Relaxed structures from a DFT study of Se on W's site in free-standing monolayer WSSe (Janus 2H)

They can include metastable forms and reference structures, such as a clean host or a free molecule. Learned potentials proposed many of the starting structures, and made any amorphous part.

A slab (S36Se37W35, charge +2), relaxed in HSE06:
108
Lattice="19.3317 0 0 -9.6658 16.7417 0 0 0 19" pbc="T T F"
Se 6.432 1.863 7.846
Se 9.666 1.862 7.825
Se 12.9 1.863 7.846
Se 4.832 4.64 7.834
Se 8.054 4.643 7.829
Se 11.277 4.643 7.829
Se 14.5 4.64 7.834
Se -1.624 4.721 7.815
Se 1.624 4.721 7.815
Se 6.45 7.43 7.822
Se 9.666 7.428 7.823
Se 12.882 7.431 7.822
Se -3.233 7.456 7.817
Se 0 7.474 7.81
Se 3.234 7.456 7.817
Se -4.833 10.222 7.82
Se -1.611 10.239 7.808
Se 1.612 10.239 7.808
Se 4.834 10.222 7.819
Se 8.059 10.218 7.839
Se 11.273 10.218 7.839
Se -3.211 13.009 7.827
Se 0 13.023 7.812
Se 3.212 13.009 7.827
Se -4.773 15.781 7.833
Se -1.6 15.814 7.829
Se 1.601 15.814 7.829
Se 4.773 15.782 7.833
Se 3.174 1.84 7.914
Se 16.157 1.841 7.914
Se -0.001 2.025 7.857
Se -6.43 12.992 7.856
Se 6.431 12.992 7.856
Se 9.667 13.017 7.884
Se -7.923 15.782 7.917
Se 7.923 15.783 7.917
W 9.666 0.006 9.525
W 8.059 2.785 9.528
W 11.273 2.785 9.528
W -3.239 5.61 9.525
W 0 5.635 9.516
W 3.239 5.609 9.526
W 6.442 5.577 9.524
W 9.666 5.574 9.522
W 12.889 5.577 9.524
W -1.614 8.392 9.509
W 1.615 8.392 9.509
W 4.841 8.371 9.517
W 8.057 8.353 9.524
W 11.275 8.352 9.524
W 14.491 8.371 9.517
W -3.216 11.149 9.517
W 3.217 11.149 9.516
W 6.431 11.129 9.536
W 12.901 11.129 9.536
W 0 11.165 9.508
W -4.805 13.927 9.542
W -1.598 13.946 9.52
W 1.599 13.945 9.519
W 4.805 13.927 9.542
W -3.201 16.736 9.539
W 3.201 16.736 9.538
W 4.829 2.798 9.551
W 14.503 2.798 9.551
W -1.579 2.944 9.566
W 1.579 2.943 9.567
W 9.666 11.13 9.552
W -8.005 13.869 9.599
W 8.006 13.87 9.599
W -6.299 16.676 9.597
W 6.299 16.677 9.597
Se 9.667 16.056 9.701
S -3.226 7.469 11.045
S 0 7.487 11.043
S 3.227 7.469 11.045
S -1.604 10.236 11.043
S 1.605 10.236 11.043
S 0 13.012 11.049
S 3.188 1.855 11.059
S 6.453 1.867 11.066
S 9.666 1.859 11.059
S 12.879 1.867 11.066
S 16.143 1.855 11.059
S 0 2.043 11.06
S 8.057 4.648 11.051
S 11.275 4.648 11.051
S 4.84 4.662 11.065
S 14.492 4.662 11.065
S -1.621 4.77 11.081
S 1.621 4.77 11.081
S 6.445 7.433 11.051
S 9.666 7.424 11.053
S 12.887 7.433 11.051
S -4.816 10.211 11.055
S 4.817 10.211 11.055
S 8.048 10.195 11.065
S 11.285 10.195 11.065
S -6.388 12.952 11.092
S -3.19 12.995 11.056
S 3.191 12.995 11.056
S 6.389 12.952 11.092
S 9.667 12.954 11.122
S -4.722 15.759 11.111
S -1.588 15.804 11.056
S 1.588 15.804 11.055
S 4.722 15.759 11.111
S -7.821 15.722 11.192
S 7.82 15.723 11.191

A slab (S36Se37W35, charge -1, net moment 1 μB), relaxed in r2SCAN+rVV10:
108
Lattice="19.4011 0 0 -9.7005 16.8018 0 0 0 19" pbc="T T F"
Se 6.462 1.868 7.842
Se 9.701 1.869 7.833
Se 12.939 1.868 7.842
Se -1.62 4.692 7.841
Se 1.62 4.693 7.84
Se 4.849 4.664 7.84
Se 8.083 4.665 7.835
Se 11.318 4.664 7.835
Se 14.552 4.664 7.84
Se -3.235 7.474 7.825
Se 0 7.479 7.824
Se 3.234 7.474 7.825
Se 6.469 7.464 7.833
Se 9.7 7.465 7.836
Se 12.931 7.464 7.833
Se -4.846 10.259 7.83
Se -1.615 10.268 7.821
Se 1.614 10.268 7.821
Se 4.845 10.259 7.831
Se 8.087 10.269 7.846
Se 11.313 10.269 7.846
Se -6.441 13.041 7.846
Se 6.44 13.041 7.846
Se -3.22 13.059 7.829
Se 0 13.065 7.821
Se 3.22 13.059 7.83
Se -4.808 15.851 7.834
Se -1.607 15.867 7.828
Se 1.607 15.867 7.828
Se 4.808 15.851 7.836
Se 0 1.937 7.861
Se 3.211 1.87 7.88
Se 16.19 1.87 7.881
Se 9.7 13.091 7.885
Se -7.957 15.837 7.851
Se 7.955 15.836 7.852
W 4.852 2.805 9.546
W 8.086 2.798 9.533
W 11.315 2.798 9.533
W 14.55 2.805 9.547
W -3.24 5.63 9.535
W 0 5.637 9.533
W 3.239 5.63 9.534
W 6.469 5.601 9.532
W 9.7 5.598 9.532
W 12.932 5.601 9.533
W -4.848 8.4 9.529
W -1.617 8.413 9.524
W 1.616 8.413 9.524
W 4.847 8.4 9.529
W 8.083 8.396 9.535
W 11.317 8.396 9.535
W -6.451 11.18 9.542
W -3.223 11.193 9.526
W 0 11.201 9.521
W 3.222 11.193 9.526
W 6.45 11.179 9.542
W -4.819 13.979 9.541
W -1.605 13.996 9.525
W 1.604 13.996 9.526
W 4.818 13.979 9.542
W -3.206 16.789 9.537
W 0 16.798 9.529
W 3.205 16.789 9.538
W -1.605 2.86 9.562
W 1.605 2.86 9.561
W 9.7 11.191 9.554
W -7.998 13.955 9.578
W 7.997 13.954 9.579
W -6.35 16.795 9.576
W 6.35 16.794 9.578
Se 9.7 16.101 9.665
S 3.23 1.885 11.072
S 6.477 1.863 11.065
S 9.7 1.864 11.061
S 12.924 1.863 11.066
S 16.171 1.885 11.072
S 0 1.98 11.068
S -1.626 4.731 11.075
S 1.625 4.731 11.075
S 4.853 4.679 11.065
S 8.085 4.665 11.061
S 11.316 4.665 11.061
S 14.548 4.679 11.066
S -3.232 7.487 11.063
S 0 7.497 11.061
S 3.231 7.486 11.062
S 6.464 7.465 11.061
S 9.7 7.461 11.063
S 12.936 7.465 11.061
S -4.832 10.254 11.064
S -1.61 10.27 11.057
S 1.608 10.27 11.057
S 4.831 10.253 11.064
S 8.078 10.253 11.072
S 11.322 10.254 11.072
S -6.406 13.017 11.093
S 3.203 13.05 11.065
S 6.405 13.016 11.094
S -3.204 13.05 11.064
S -0.001 13.06 11.058
S 9.7 13.051 11.093
S -4.766 15.836 11.097
S 4.766 15.836 11.098
S -1.596 15.858 11.064
S 1.596 15.858 11.064
S -7.871 15.802 11.178
S 7.871 15.801 11.179

A slab (S36Se37W35, charge -1, net moment 1 μB), relaxed in r2SCAN+rVV10:
108
Lattice="19.4011 0 0 -9.7005 16.8018 0 0 0 19" pbc="T T F"
Se -7.817 15.713 7.608
Se -3.236 7.469 7.845
Se 0 7.482 7.842
Se 3.239 7.473 7.84
Se 6.473 7.463 7.848
Se -4.843 10.256 7.847
Se -1.612 10.264 7.835
Se 1.617 10.267 7.833
Se 4.847 10.259 7.841
Se -3.207 13.052 7.833
Se 0.005 13.064 7.836
Se 3.221 13.059 7.843
Se -1.604 15.866 7.847
Se 1.614 15.868 7.846
Se 3.169 1.844 7.915
Se 16.219 1.836 7.928
Se 0.002 1.931 7.922
Se 6.454 1.864 7.859
Se 9.704 1.869 7.855
Se 12.953 1.866 7.867
Se 4.842 4.648 7.864
Se -1.618 4.696 7.861
Se 1.616 4.703 7.854
Se 8.084 4.663 7.854
Se 11.323 4.663 7.856
Se 14.56 4.65 7.867
Se 9.703 7.468 7.854
Se 12.932 7.462 7.854
Se 8.095 10.283 7.864
Se 11.312 10.279 7.859
Se -6.431 13.034 7.868
Se 6.435 13.05 7.854
Se 9.687 13.133 7.916
Se 8.03 15.833 7.924
Se -4.804 15.853 7.868
Se 4.825 15.853 7.862
W 6.467 5.597 9.549
W 9.702 5.598 9.55
W -4.845 8.398 9.547
W -1.617 8.411 9.541
W 1.62 8.413 9.538
W 4.85 8.4 9.542
W 8.085 8.401 9.549
W -3.217 11.193 9.54
W 0.003 11.199 9.534
W 3.223 11.191 9.538
W -4.794 13.968 9.548
W -1.603 13.99 9.54
W 1.607 13.995 9.541
W 0.004 16.797 9.547
W 6.505 0 9.56
W 4.843 2.781 9.568
W 8.081 2.796 9.552
W 11.321 2.797 9.555
W 14.563 2.792 9.576
W -1.594 2.892 9.605
W 1.602 2.901 9.594
W -3.238 5.625 9.559
W 0.002 5.642 9.555
W 3.236 5.628 9.552
W 12.938 5.597 9.554
W 11.318 8.404 9.552
W 6.444 11.184 9.552
W 9.712 11.215 9.568
W 12.952 11.167 9.561
W -7.987 14.019 9.579
W 4.815 13.977 9.556
W 7.988 13.962 9.595
W -6.435 16.707 9.579
W 6.399 16.735 9.606
W 3.209 16.792 9.559
Se -9.102 16.454 9.742
S 16.197 1.849 11.094
S 3.198 1.85 11.076
S 6.471 1.864 11.093
S 9.701 1.864 11.079
S 12.931 1.862 11.091
S 0.003 2.025 11.136
S 4.849 4.665 11.078
S 8.084 4.666 11.078
S 11.318 4.666 11.081
S 14.553 4.671 11.091
S -1.622 4.753 11.111
S 1.626 4.754 11.108
S -3.232 7.487 11.082
S 0.003 7.505 11.079
S 3.236 7.489 11.077
S 6.467 7.466 11.075
S 9.701 7.466 11.078
S 12.936 7.467 11.078
S -4.826 10.252 11.08
S -1.606 10.269 11.072
S 1.612 10.269 11.071
S 4.832 10.253 11.077
S 8.084 10.268 11.078
S 11.321 10.264 11.093
S -6.398 13.016 11.085
S -3.194 13.044 11.085
S 3.202 13.045 11.08
S 6.396 13.015 11.109
S 0.003 13.056 11.072
S 9.696 13.106 11.077
S -4.772 15.833 11.085
S 4.772 15.828 11.112
S 7.948 15.786 11.137
S -1.592 15.854 11.08
S 1.6 15.855 11.082
S -7.758 15.679 11.392

A slab (S36Se37W35, charge -1, net moment 1 μB), relaxed in HSE06:
108
Lattice="19.3317 0 0 -9.6658 16.7417 0 0 0 19" pbc="T T F"
Se 6.439 1.861 7.849
Se 9.666 1.862 7.84
Se 12.893 1.861 7.85
Se 4.832 4.649 7.846
Se 8.054 4.648 7.841
Se 11.277 4.648 7.841
Se 14.5 4.649 7.847
Se -1.615 4.678 7.846
Se 1.615 4.677 7.846
Se -3.223 7.449 7.831
Se 3.223 7.449 7.831
Se 6.446 7.438 7.84
Se 9.666 7.438 7.842
Se 12.886 7.438 7.84
Se 0 7.454 7.831
Se -4.828 10.224 7.837
Se -1.608 10.233 7.828
Se 1.609 10.233 7.828
Se 4.828 10.224 7.837
Se -3.209 13.013 7.837
Se 0 13.02 7.829
Se 3.21 13.013 7.837
Se -4.794 15.796 7.843
Se -1.602 15.811 7.836
Se 1.602 15.811 7.836
Se 4.794 15.796 7.843
Se 0 1.929 7.872
Se 3.2 1.865 7.886
Se 16.132 1.865 7.887
Se 8.058 10.232 7.852
Se 11.274 10.232 7.852
Se -6.419 12.996 7.853
Se 6.419 12.996 7.853
Se 9.666 13.042 7.889
Se -7.935 15.778 7.861
Se 7.934 15.778 7.86
W 4.835 2.796 9.549
W 8.057 2.789 9.536
W 11.275 2.789 9.536
W 14.497 2.797 9.549
W -3.228 5.611 9.536
W 0 5.618 9.535
W 3.228 5.611 9.536
W 6.446 5.582 9.534
W 9.666 5.578 9.534
W 12.885 5.582 9.534
W -4.83 8.371 9.53
W -1.611 8.384 9.526
W 1.611 8.384 9.526
W 4.83 8.371 9.53
W 8.055 8.367 9.536
W 11.277 8.366 9.536
W -6.428 11.14 9.544
W 6.428 11.14 9.544
W -3.211 11.154 9.529
W 0 11.162 9.524
W 3.212 11.154 9.529
W -4.804 13.93 9.545
W -1.6 13.947 9.529
W 1.6 13.947 9.529
W 4.804 13.93 9.545
W -3.195 16.73 9.541
W 0 16.739 9.532
W 3.195 16.73 9.541
W -1.602 2.853 9.562
W 1.603 2.852 9.562
W 9.666 11.151 9.554
W -7.975 13.902 9.58
W 7.975 13.902 9.58
W -6.332 16.736 9.579
W 6.331 16.735 9.579
Se 9.666 16.051 9.671
S 3.219 1.881 11.071
S 6.454 1.858 11.064
S 9.666 1.858 11.06
S 12.878 1.858 11.065
S 16.113 1.88 11.07
S 0 1.972 11.059
S 8.056 4.65 11.06
S 11.275 4.65 11.06
S -1.62 4.717 11.073
S 1.62 4.716 11.073
S 4.836 4.664 11.063
S 14.496 4.664 11.064
S 6.442 7.439 11.059
S 9.666 7.435 11.061
S 12.89 7.439 11.059
S -3.22 7.461 11.061
S 0 7.47 11.06
S 3.22 7.461 11.061
S -4.814 10.218 11.063
S -1.603 10.234 11.056
S 1.604 10.234 11.056
S 4.815 10.218 11.062
S 8.05 10.216 11.07
S 11.282 10.216 11.07
S -6.385 12.97 11.092
S -3.193 13.004 11.064
S 0 13.014 11.057
S 3.194 13.004 11.064
S 6.385 12.97 11.091
S 9.666 13.001 11.092
S -4.753 15.781 11.096
S -1.591 15.802 11.064
S 1.591 15.802 11.064
S 4.752 15.78 11.097
S -7.854 15.744 11.172
S 7.854 15.744 11.172

A slab (S36Se37W35, charge -2), relaxed in r2SCAN+rVV10:
108
Lattice="19.4011 0 0 -9.7005 16.8018 0 0 0 19" pbc="T T F"
Se -0.001 1.933 7.822
Se 6.462 1.866 7.837
Se 9.7 1.867 7.831
Se 12.939 1.866 7.838
Se -1.613 4.675 7.841
Se 1.613 4.675 7.841
Se 4.847 4.663 7.839
Se 8.082 4.665 7.835
Se 11.319 4.665 7.835
Se 14.553 4.663 7.84
Se -3.233 7.469 7.829
Se 0 7.475 7.827
Se 3.232 7.469 7.828
Se 6.468 7.468 7.835
Se 9.7 7.47 7.837
Se 12.932 7.468 7.835
Se -4.846 10.262 7.833
Se -1.615 10.266 7.824
Se 1.615 10.266 7.824
Se 4.846 10.263 7.833
Se 8.088 10.278 7.849
Se 11.313 10.278 7.849
Se -6.446 13.051 7.848
Se -3.223 13.06 7.83
Se 0 13.064 7.821
Se 3.223 13.061 7.831
Se 6.445 13.051 7.848
Se -7.974 15.844 7.832
Se 7.977 15.847 7.838
Se -4.82 15.852 7.824
Se -1.61 15.866 7.828
Se 1.61 15.866 7.829
Se 4.82 15.853 7.825
Se 3.212 1.87 7.871
Se 16.188 1.87 7.873
Se 9.7 13.107 7.887
W 4.852 2.801 9.543
W 8.085 2.796 9.53
W 11.315 2.796 9.53
W 14.548 2.801 9.544
W -3.232 5.623 9.535
W 0 5.63 9.534
W 3.232 5.623 9.534
W 6.468 5.603 9.531
W 9.7 5.599 9.531
W 12.932 5.603 9.532
W -4.847 8.4 9.53
W -1.616 8.411 9.526
W 1.616 8.411 9.526
W 4.846 8.4 9.53
W 8.083 8.402 9.535
W 11.317 8.402 9.536
W -6.45 11.186 9.544
W -3.222 11.195 9.528
W 0 11.201 9.522
W 3.222 11.195 9.528
W 6.45 11.186 9.544
W -4.82 13.988 9.54
W -1.605 13.995 9.525
W 1.605 13.995 9.525
W 4.82 13.988 9.54
W -3.215 16.782 9.535
W 0 16.797 9.527
W 3.215 16.782 9.535
W -1.619 2.842 9.554
W 1.619 2.841 9.553
W 9.7 11.202 9.554
W -8.001 13.972 9.573
W 8.001 13.971 9.574
W -6.345 16.798 9.57
W 6.343 16.798 9.572
Se 9.703 16.161 9.721
S 3.233 1.888 11.067
S 6.477 1.859 11.061
S 9.7 1.862 11.057
S 12.923 1.859 11.062
S 16.167 1.888 11.068
S -0.001 1.959 11.081
S -1.62 4.711 11.071
S 1.62 4.71 11.071
S 4.852 4.676 11.061
S 8.084 4.664 11.058
S 11.316 4.664 11.058
S 14.549 4.676 11.062
S -3.23 7.481 11.063
S 0 7.492 11.063
S 3.229 7.481 11.062
S 6.464 7.467 11.06
S 9.7 7.464 11.062
S 12.936 7.467 11.061
S -4.832 10.256 11.065
S -1.609 10.269 11.058
S 1.609 10.269 11.058
S 4.831 10.256 11.064
S 8.079 10.261 11.072
S 11.322 10.261 11.072
S -6.41 13.028 11.09
S 6.41 13.028 11.09
S -3.206 13.054 11.064
S 0 13.06 11.058
S 3.205 13.053 11.064
S 9.7 13.067 11.089
S -4.772 15.838 11.103
S 4.771 15.838 11.105
S -1.6 15.858 11.06
S 1.599 15.858 11.06
S -7.874 15.819 11.179
S 7.877 15.821 11.177

A slab (S36Se37W35, charge -2), relaxed in r2SCAN+rVV10:
108
Lattice="19.4011 0 0 -9.7005 16.8018 0 0 0 19" pbc="T T F"
Se -7.784 15.694 7.581
Se -3.232 7.463 7.847
Se -0.001 7.474 7.847
Se 3.237 7.472 7.847
Se -4.837 10.251 7.849
Se -1.606 10.259 7.839
Se 1.62 10.265 7.837
Se 4.848 10.262 7.847
Se -3.196 13.046 7.833
Se 0.012 13.062 7.838
Se 3.227 13.065 7.847
Se -1.596 15.864 7.849
Se 1.622 15.868 7.846
Se 3.157 1.832 7.929
Se 0.004 1.901 7.933
Se 6.447 1.863 7.866
Se 9.699 1.87 7.859
Se 12.943 1.868 7.869
Se 16.19 1.853 7.907
Se 4.836 4.645 7.871
Se -1.617 4.67 7.874
Se 1.613 4.701 7.854
Se 8.079 4.664 7.861
Se 11.318 4.666 7.86
Se 14.554 4.658 7.869
Se 6.471 7.465 7.856
Se 9.7 7.473 7.861
Se 12.93 7.466 7.859
Se 8.095 10.29 7.871
Se 11.31 10.286 7.866
Se -6.418 13.026 7.87
Se 6.435 13.054 7.855
Se 9.692 13.151 7.93
Se -4.79 15.846 7.87
Se 8.058 15.849 7.936
Se 4.848 15.866 7.874
W -4.839 8.395 9.55
W -1.616 8.408 9.544
W 1.617 8.412 9.543
W 4.848 8.402 9.548
W -3.21 11.189 9.542
W 0.007 11.197 9.537
W 3.223 11.194 9.543
W -4.78 13.96 9.549
W -1.595 13.986 9.542
W 1.611 13.997 9.544
W 0.01 16.794 9.549
W -1.639 2.846 9.605
W 4.836 2.779 9.573
W 8.076 2.795 9.557
W 11.315 2.8 9.557
W 14.554 2.798 9.577
W 1.57 2.906 9.595
W -3.233 5.625 9.561
W 0.004 5.637 9.56
W 3.231 5.627 9.558
W 6.462 5.598 9.555
W 9.699 5.601 9.555
W 12.932 5.602 9.557
W 8.083 8.406 9.555
W 11.317 8.409 9.557
W -6.44 11.162 9.564
W 6.443 11.189 9.558
W 9.711 11.223 9.574
W -7.959 14.027 9.582
W 4.821 13.98 9.561
W 7.968 13.988 9.596
W -6.428 16.68 9.581
W -3.187 16.797 9.564
W 3.212 16.788 9.56
W 6.416 16.797 9.606
Se -9.065 16.43 9.769
S 3.181 1.836 11.067
S 6.466 1.861 11.095
S 9.698 1.862 11.081
S 12.922 1.861 11.089
S 16.16 1.871 11.119
S -0.005 1.999 11.123
S -1.625 4.729 11.107
S 4.843 4.662 11.084
S 8.08 4.666 11.082
S 11.314 4.668 11.085
S 14.55 4.679 11.089
S 1.621 4.752 11.116
S -3.228 7.482 11.087
S 0 7.5 11.083
S 3.233 7.489 11.081
S 6.464 7.468 11.08
S 9.699 7.47 11.083
S 12.936 7.471 11.081
S -4.817 10.247 11.084
S -1.601 10.266 11.075
S 1.613 10.269 11.076
S 4.831 10.257 11.081
S 8.084 10.276 11.084
S 11.321 10.271 11.096
S -6.381 13.007 11.087
S -3.183 13.038 11.088
S 6.394 13.021 11.117
S 0.009 13.055 11.075
S 3.205 13.051 11.083
S 9.701 13.128 11.068
S -4.755 15.823 11.087
S -1.583 15.849 11.083
S 4.792 15.844 11.107
S 7.966 15.805 11.125
S 1.606 15.855 11.086
S -7.721 15.659 11.419

A slab (S36Se37W35, charge -2, net moment 2 μB), relaxed in r2SCAN+rVV10:
108
Lattice="19.4011 0 0 -9.7005 16.8018 0 0 0 19" pbc="T T F"
Se 0.001 1.924 7.845
Se 6.464 1.869 7.829
Se 9.701 1.872 7.819
Se 12.938 1.869 7.829
Se -1.619 4.687 7.825
Se 1.619 4.687 7.825
Se 4.85 4.664 7.828
Se 8.083 4.669 7.823
Se 11.318 4.669 7.822
Se 14.551 4.664 7.827
Se -3.234 7.47 7.81
Se 0 7.474 7.809
Se 3.234 7.47 7.81
Se 6.47 7.469 7.823
Se 9.701 7.472 7.829
Se 12.932 7.469 7.823
Se -4.843 10.259 7.817
Se -1.614 10.263 7.804
Se 1.614 10.263 7.804
Se 4.843 10.258 7.817
Se 8.089 10.281 7.838
Se 11.312 10.281 7.838
Se -6.428 13.039 7.82
Se 6.428 13.039 7.819
Se -3.215 13.055 7.813
Se 0 13.06 7.804
Se 3.215 13.056 7.812
Se -7.927 15.841 7.826
Se -4.801 15.849 7.82
Se 4.802 15.849 7.819
Se 7.928 15.841 7.825
Se -1.604 15.867 7.811
Se 1.604 15.867 7.81
Se 3.213 1.865 7.873
Se 16.189 1.865 7.873
Se 9.702 13.106 7.889
W 4.855 2.806 9.535
W 8.087 2.802 9.519
W 11.315 2.802 9.519
W 14.547 2.806 9.534
W -1.6 2.859 9.546
W 1.602 2.859 9.547
W -3.237 5.628 9.521
W 0 5.633 9.518
W 3.237 5.628 9.521
W 6.469 5.603 9.52
W 9.701 5.599 9.52
W 12.932 5.603 9.52
W -4.842 8.399 9.515
W -1.616 8.409 9.508
W 1.616 8.41 9.508
W 4.842 8.399 9.515
W 8.081 8.405 9.525
W 11.32 8.405 9.525
W -6.442 11.183 9.531
W -3.217 11.19 9.51
W 0 11.194 9.503
W 3.217 11.19 9.51
W 6.442 11.183 9.531
W 9.701 11.198 9.546
W -4.81 13.973 9.527
W -1.6 13.995 9.508
W 1.6 13.995 9.508
W 4.81 13.973 9.526
W -3.198 16.786 9.523
W 0 16.799 9.512
W 3.199 16.785 9.522
W -7.939 13.967 9.573
W 7.939 13.966 9.571
W -6.338 16.787 9.568
W 6.338 16.786 9.567
Se 9.7 15.957 9.654
S 9.701 1.865 11.045
S 0 1.959 11.036
S 8.085 4.668 11.049
S 11.317 4.668 11.048
S -3.228 7.483 11.049
S 0 7.493 11.045
S 3.228 7.484 11.049
S 6.462 7.469 11.047
S 9.701 7.467 11.049
S 12.939 7.469 11.047
S -4.824 10.251 11.05
S -1.606 10.266 11.041
S 1.607 10.266 11.041
S 4.824 10.252 11.05
S -3.194 13.046 11.048
S 3.194 13.046 11.048
S 0 13.055 11.04
S -1.591 15.856 11.047
S 1.591 15.856 11.047
S 3.231 1.883 11.055
S 6.48 1.862 11.051
S 12.922 1.862 11.05
S 16.171 1.882 11.053
S -1.623 4.729 11.061
S 1.623 4.728 11.061
S 4.853 4.68 11.052
S 14.549 4.679 11.052
S 8.076 10.263 11.06
S 11.325 10.263 11.061
S -6.38 13.01 11.099
S 6.379 13.009 11.098
S 9.7 13.068 11.07
S -4.751 15.829 11.083
S 4.751 15.829 11.082
S -7.821 15.803 11.196
S 7.822 15.802 11.196

A slab (S36Se37W35, charge -2), relaxed in HSE06:
108
Lattice="19.3317 0 0 -9.6658 16.7417 0 0 0 19" pbc="T T F"
Se 0 1.921 7.831
Se 6.439 1.859 7.844
Se 9.666 1.86 7.838
Se 12.893 1.859 7.845
Se 4.83 4.648 7.845
Se 8.054 4.649 7.84
Se 11.278 4.649 7.84
Se 14.502 4.648 7.846
Se -1.607 4.656 7.848
Se 1.607 4.657 7.848
Se -3.22 7.443 7.834
Se 0 7.447 7.832
Se 3.22 7.443 7.833
Se 6.445 7.442 7.84
Se 9.666 7.443 7.842
Se 12.886 7.442 7.84
Se -4.829 10.227 7.839
Se -1.609 10.231 7.83
Se 1.609 10.231 7.83
Se 4.829 10.227 7.839
Se -3.213 13.016 7.837
Se 0 13.018 7.828
Se 3.213 13.016 7.837
Se -7.954 15.787 7.84
Se -4.808 15.798 7.833
Se -1.605 15.81 7.835
Se 1.605 15.81 7.835
Se 4.808 15.799 7.834
Se 7.955 15.788 7.844
Se 3.203 1.866 7.876
Se 16.13 1.866 7.877
Se 8.059 10.241 7.853
Se 11.273 10.241 7.853
Se -6.425 13.006 7.854
Se 6.425 13.006 7.854
Se 9.665 13.059 7.89
W 4.837 2.793 9.544
W 8.057 2.788 9.532
W 11.275 2.788 9.532
W 14.495 2.793 9.545
W -3.221 5.604 9.535
W 0 5.609 9.535
W 3.221 5.604 9.535
W 6.446 5.584 9.532
W 9.666 5.58 9.531
W 12.886 5.584 9.532
W -4.829 8.371 9.531
W -1.61 8.381 9.527
W 1.61 8.381 9.526
W 4.829 8.371 9.53
W 8.055 8.372 9.535
W 11.277 8.372 9.536
W -6.428 11.147 9.545
W 6.428 11.147 9.545
W -3.212 11.156 9.529
W 0 11.161 9.523
W 3.211 11.156 9.529
W -4.806 13.938 9.542
W -1.6 13.946 9.527
W 1.6 13.946 9.527
W 4.806 13.937 9.542
W -3.204 16.724 9.537
W 0 16.737 9.529
W 3.203 16.724 9.537
W 3.335 0.001 9.571
W 15.997 0.001 9.572
W -1.618 2.83 9.556
W 1.619 2.83 9.555
W 9.666 11.162 9.554
W -7.98 13.921 9.574
W 7.98 13.92 9.574
Se 9.668 16.117 9.727
S 3.224 1.885 11.066
S 6.454 1.853 11.059
S 9.666 1.856 11.056
S 12.877 1.853 11.06
S 16.108 1.884 11.067
S 0 1.951 11.079
S 8.056 4.649 11.056
S 11.276 4.649 11.056
S -1.614 4.693 11.068
S 1.614 4.692 11.068
S 4.835 4.662 11.058
S 14.497 4.662 11.059
S 6.441 7.442 11.057
S 9.666 7.438 11.059
S 12.89 7.442 11.057
S -3.218 7.455 11.06
S 0 7.465 11.06
S 3.218 7.454 11.059
S -4.815 10.221 11.062
S -1.604 10.233 11.055
S 1.604 10.233 11.055
S 4.815 10.22 11.062
S 8.051 10.224 11.069
S 11.281 10.224 11.069
S -6.39 12.983 11.087
S -3.196 13.008 11.062
S 0 13.014 11.056
S 3.196 13.008 11.062
S 6.39 12.982 11.087
S 9.666 13.018 11.087
S -4.761 15.784 11.099
S -1.595 15.802 11.059
S 1.594 15.802 11.059
S 4.76 15.784 11.1
S -7.861 15.763 11.172
S 7.864 15.764 11.169

A slab (S36Se37W35, charge -2), relaxed in HSE06:
108
Lattice="19.3317 0 0 -9.6658 16.7417 0 0 0 19" pbc="T T F"
Se -7.76 15.641 7.598
Se -3.222 7.436 7.845
Se -0.003 7.448 7.846
Se 3.223 7.447 7.846
Se -4.822 10.216 7.849
Se -1.602 10.224 7.838
Se 1.612 10.23 7.835
Se 4.829 10.227 7.846
Se -3.187 13.001 7.834
Se 0.01 13.017 7.838
Se 3.214 13.021 7.846
Se -1.593 15.809 7.849
Se 1.615 15.814 7.845
Se 3.141 1.829 7.932
Se 0.004 1.89 7.937
Se 6.421 1.857 7.866
Se 9.662 1.865 7.859
Se 12.894 1.863 7.868
Se 16.126 1.851 7.903
Se -1.613 4.649 7.875
Se 4.818 4.629 7.871
Se 8.048 4.649 7.86
Se 14.499 4.644 7.868
Se 1.605 4.686 7.854
Se 11.274 4.652 7.859
Se 6.446 7.44 7.855
Se 9.664 7.447 7.86
Se 12.882 7.442 7.858
Se 8.065 10.254 7.871
Se 11.268 10.252 7.866
Se -6.398 12.983 7.872
Se 6.41 13.009 7.854
Se 9.653 13.107 7.932
Se -4.777 15.791 7.872
Se 4.833 15.814 7.875
Se 8.032 15.794 7.938
W 6.437 5.579 9.549
W 9.662 5.583 9.549
W -4.824 8.366 9.544
W -1.612 8.379 9.538
W 1.609 8.384 9.536
W 4.829 8.373 9.542
W 8.052 8.377 9.549
W -3.2 11.15 9.537
W 0.006 11.158 9.531
W 3.21 11.156 9.536
W -4.764 13.911 9.546
W -1.591 13.938 9.537
W 1.604 13.948 9.538
W 0.009 16.736 9.544
W 16.06 0.006 9.601
W 4.817 2.771 9.57
W 8.045 2.788 9.552
W 11.271 2.793 9.552
W 14.497 2.791 9.571
W 17.691 2.831 9.601
W 1.562 2.898 9.591
W -3.223 5.605 9.555
W 0.002 5.618 9.555
W 3.219 5.608 9.552
W 12.882 5.584 9.552
W 11.274 8.381 9.552
W -6.419 11.124 9.56
W 6.419 11.15 9.552
W 9.674 11.184 9.57
W 4.802 13.931 9.555
W 7.937 13.939 9.591
W -7.934 13.973 9.581
W -6.403 16.626 9.581
W -3.177 16.739 9.561
W 3.2 16.731 9.555
Se -9.031 16.375 9.793
S 3.167 1.836 11.061
S 6.442 1.857 11.088
S 9.661 1.857 11.072
S 12.873 1.856 11.08
S 16.094 1.869 11.114
S -0.003 1.995 11.117
S 4.824 4.648 11.075
S -1.622 4.71 11.097
S 1.613 4.74 11.108
S 8.05 4.652 11.074
S 11.271 4.654 11.076
S 14.494 4.666 11.08
S 6.439 7.443 11.071
S 9.662 7.445 11.073
S 12.888 7.446 11.072
S -3.218 7.456 11.077
S -0.002 7.474 11.074
S 3.219 7.464 11.071
S -4.801 10.211 11.075
S -1.596 10.23 11.065
S 1.606 10.234 11.066
S 4.812 10.222 11.071
S 8.052 10.239 11.075
S 11.279 10.235 11.088
S -6.357 12.961 11.082
S -3.172 12.992 11.08
S 0.008 13.009 11.065
S 3.193 13.006 11.074
S 6.368 12.975 11.108
S 9.659 13.08 11.061
S 7.937 15.748 11.116
S -4.737 15.766 11.082
S -1.578 15.794 11.075
S 1.6 15.8 11.077
S 4.777 15.791 11.096
S -7.694 15.603 11.402
